Relaxed surfaces of Hf5B8Sn2Na2 (P-3m1)

Miller indices refer to the conventional cell with roughly a = 3.2 Å, c = 27.2 Å. A slab's termination, or an adsorbate's site, needn't be the most stable one. Unless it was free, the lattice is the bulk crystal's, which may come from another functional.

A (10-12) slab (48 B, 30 Hf, 12 Na and 12 Sn atoms), relaxed in r2SCAN with the first 43 atoms held:
102
Lattice="3.1826 0 0 0 27.7215 0 0 0 36.0161" pbc="T T F"
B 0 24.199 14.797
Hf 1.591 1.748 14.929
B 1.591 20.63 15.01
Na 1.591 13.589 15.456
B 0 27.589 15.484
Hf 1.591 5.074 15.604
Hf 0 18.811 15.578
Na 0 10.296 15.726
B 1.591 24.018 15.697
B 0 3.255 16.172
Hf 0 22.137 16.253
B 1.591 27.408 16.385
B 1.591 20.254 16.809
Sn 0 16.012 16.885
Hf 0 25.529 16.942
Sn 0 7.325 16.998
B 1.591 3.083 17.074
B 1.591 23.651 17.498
Hf 0 1.2 17.63
B 0 20.082 17.711
Na 0 13.041 18.158
B 1.591 27.041 18.186
Hf 0 4.526 18.305
Hf 1.591 18.263 18.28
Na 1.591 9.747 18.427
B 0 23.47 18.399
B 1.591 2.706 18.873
Hf 1.591 21.589 18.954
B 0 26.86 19.086
B 0 19.706 19.51
Sn 1.591 15.464 19.587
Hf 1.591 24.981 19.643
Sn 1.591 6.777 19.699
B 0 2.535 19.776
B 0 23.102 20.199
Hf 1.591 0.652 20.331
B 1.591 19.534 20.413
Na 1.591 12.493 20.859
B 0 26.492 20.887
Hf 1.591 3.978 21.006
Hf 0 17.715 20.981
Na 0 9.199 21.128
B 1.591 22.922 21.1
Hf 0 6.089 7.323
Sn 1.591 8.546 8.077
B 1.591 4.681 8.177
B 0 4.472 8.983
Na 0 11.164 9.093
Na 1.591 15.544 9.313
Hf 1.591 2.65 9.614
Hf 1.591 6.048 10.132
B 0 0.959 10.24
B 0 4.228 10.768
B 1.591 0.664 10.986
Sn 0 17.713 11.038
Sn 0 8.426 11.157
Hf 0 26.546 11.617
B 1.591 4.084 11.662
Na 0 14.359 12.233
B 1.591 24.83 12.224
Hf 0 2.25 12.303
Na 1.591 10.863 12.535
B 1.591 0.352 12.811
Hf 0 5.591 12.857
Hf 1.591 19.461 12.897
B 0 24.528 12.975
B 1.591 3.797 13.476
Hf 1.591 22.72 13.61
B 0 0.18 13.702
Sn 1.591 16.643 13.91
Sn 1.591 7.904 14.101
B 0 20.825 14.131
Hf 1.591 26.067 14.298
B 0 3.632 14.374
B 0 2.172 21.636
Hf 0 21.058 21.629
B 1.591 26.336 21.779
B 1.591 19.175 22.198
Hf 0 24.457 22.275
B 1.591 1.865 22.395
Sn 0 6.054 22.532
Sn 0 14.869 22.549
B 1.591 22.617 22.872
Hf 0 0.13 22.978
B 0 19.022 23.098
B 1.591 25.999 23.608
Hf 1.591 17.238 23.73
B 0 22.451 23.758
Na 1.591 8.281 24.168
Na 0 11.913 24.232
Hf 1.591 20.562 24.277
B 0 25.679 24.354
B 0 18.739 24.914
Hf 1.591 23.981 24.96
Sn 1.591 14.414 25.412
B 0 22.153 25.574
B 1.591 18.588 25.818
B 1.591 21.885 26.323
Hf 0 16.787 26.402
Hf 0 20.212 26.967
B 1.591 18.288 27.679
B 0 18.216 28.171

A (10-10) slab (32 B, 20 Hf, 8 Na and 8 Sn atoms), relaxed in r2SCAN with the first 39 atoms held:
68
Lattice="3.1826 0 0 0 27.1679 0 0 0 29.6999" pbc="T T F"
Hf 0 0 12.094
Hf 0 3.462 12.094
Hf 0 6.855 12.094
Hf 0 20.313 12.094
Hf 0 23.706 12.094
B 1.591 1.729 13.012
B 1.591 5.185 13.012
Sn 1.591 9.338 13.012
Na 1.591 15.171 13.012
B 1.591 21.972 13.012
B 1.591 25.437 13.012
B 0 1.731 13.931
B 0 5.196 13.931
Na 0 11.997 13.931
Sn 0 17.83 13.931
B 0 21.983 13.931
B 0 25.439 13.931
Hf 1.591 0 14.85
Hf 1.591 3.462 14.85
Hf 1.591 6.855 14.85
Hf 1.591 20.313 14.85
Hf 1.591 23.706 14.85
B 0 1.729 15.769
B 0 5.185 15.769
Sn 0 9.338 15.769
Na 0 15.171 15.769
B 0 21.972 15.769
B 0 25.437 15.769
B 1.591 1.731 16.687
B 1.591 5.196 16.687
Na 1.591 11.997 16.687
Sn 1.591 17.83 16.687
B 1.591 21.983 16.687
B 1.591 25.439 16.687
Hf 0 0 17.606
Hf 0 3.462 17.606
Hf 0 6.855 17.606
Hf 0 20.313 17.606
Hf 0 23.706 17.606
B 1.591 5.073 7.861
B 0 5.104 8.377
Hf 1.591 6.796 9.339
Hf 1.591 3.394 9.415
Hf 1.591 27.067 9.477
Na 0 15.621 9.797
Sn 0 9.281 9.901
B 0 1.674 10.275
B 0 5.162 10.259
B 0 25.524 10.335
Na 1.591 11.926 10.61
Sn 1.591 18.165 10.768
B 1.591 25.377 11.138
B 1.591 1.674 11.181
B 1.591 5.169 11.169
B 1.591 22.01 18.528
B 1.591 25.466 18.533
B 1.591 1.758 18.59
Sn 1.591 8.994 18.947
B 0 1.731 19.118
Na 1.591 15.244 19.085
B 0 25.397 19.34
B 0 22.031 19.439
Sn 0 17.902 19.786
Na 0 11.541 19.919
Hf 1.591 23.845 20.286
Hf 1.591 20.39 20.369
B 0 22.091 21.342
B 1.591 22.113 21.84

A (10-10) slab (48 B, 30 Hf, 12 Na and 12 Sn atoms), relaxed in r2SCAN with the first 39 atoms held:
102
Lattice="3.1826 0 0 0 27.1679 0 0 0 35.2124" pbc="T T F"
Hf 1.591 0 14.85
Hf 1.591 3.462 14.85
Hf 1.591 6.855 14.85
Hf 1.591 20.313 14.85
Hf 1.591 23.706 14.85
B 0 1.729 15.769
B 0 5.185 15.769
Sn 0 9.338 15.769
Na 0 15.171 15.769
B 0 21.972 15.769
B 0 25.437 15.769
B 1.591 1.731 16.687
B 1.591 5.196 16.687
Na 1.591 11.997 16.687
Sn 1.591 17.83 16.687
B 1.591 21.983 16.687
B 1.591 25.439 16.687
Hf 0 0 17.606
Hf 0 3.462 17.606
Hf 0 6.855 17.606
Hf 0 20.313 17.606
Hf 0 23.706 17.606
B 1.591 1.729 18.525
B 1.591 5.185 18.525
Sn 1.591 9.338 18.525
Na 1.591 15.171 18.525
B 1.591 21.972 18.525
B 1.591 25.437 18.525
B 0 1.731 19.444
B 0 5.196 19.444
Na 0 11.997 19.444
Sn 0 17.83 19.444
B 0 21.983 19.444
B 0 25.439 19.444
Hf 1.591 0 20.362
Hf 1.591 3.462 20.362
Hf 1.591 6.855 20.362
Hf 1.591 20.313 20.362
Hf 1.591 23.706 20.362
B 1.591 5.011 7.886
B 0 5.046 8.401
Hf 1.591 6.747 9.345
Na 0 15.923 9.329
Hf 1.591 3.34 9.448
Hf 1.591 27.071 9.534
Sn 0 9.275 9.824
Na 1.591 12.037 10.147
B 0 1.647 10.346
B 0 5.112 10.275
B 0 25.533 10.393
Sn 1.591 18.379 10.587
B 1.591 1.655 11.243
B 1.591 5.123 11.183
B 1.591 25.393 11.188
Hf 0 3.421 12.138
Hf 0 6.82 12.076
Hf 0 20.432 12.092
Hf 0 23.751 12.157
Hf 0 27.162 12.184
Na 1.591 15.318 12.423
Sn 1.591 9.353 12.707
B 1.591 5.172 13.023
B 1.591 21.997 13.041
B 1.591 1.724 13.071
B 1.591 25.431 13.052
Na 0 11.974 13.542
Sn 0 17.868 13.635
B 0 5.191 13.939
B 0 21.999 13.941
B 0 1.728 13.973
B 0 25.42 13.953
B 0 1.738 21.277
B 0 5.187 21.258
B 0 21.965 21.268
B 0 25.445 21.262
Sn 0 9.319 21.544
Na 0 15.187 21.671
B 1.591 1.736 22.187
B 1.591 5.193 22.156
B 1.591 21.979 22.184
B 1.591 25.437 22.165
Sn 1.591 17.812 22.482
Na 1.591 11.862 22.783
Hf 0 3.487 23.019
Hf 0 23.697 23.043
Hf 0 6.767 23.102
Hf 0 20.339 23.14
Hf 0 27.148 23.11
B 1.591 22.027 24.018
B 1.591 25.457 24.008
B 1.591 1.78 24.073
B 0 1.77 24.582
Sn 1.591 8.824 24.597
B 0 25.375 24.812
B 0 22.053 24.933
Na 1.591 15.097 25.055
Sn 0 17.859 25.356
Hf 1.591 20.385 25.846
Hf 1.591 23.845 25.756
Na 0 11.265 25.887
B 0 22.095 26.821
B 1.591 22.116 27.317
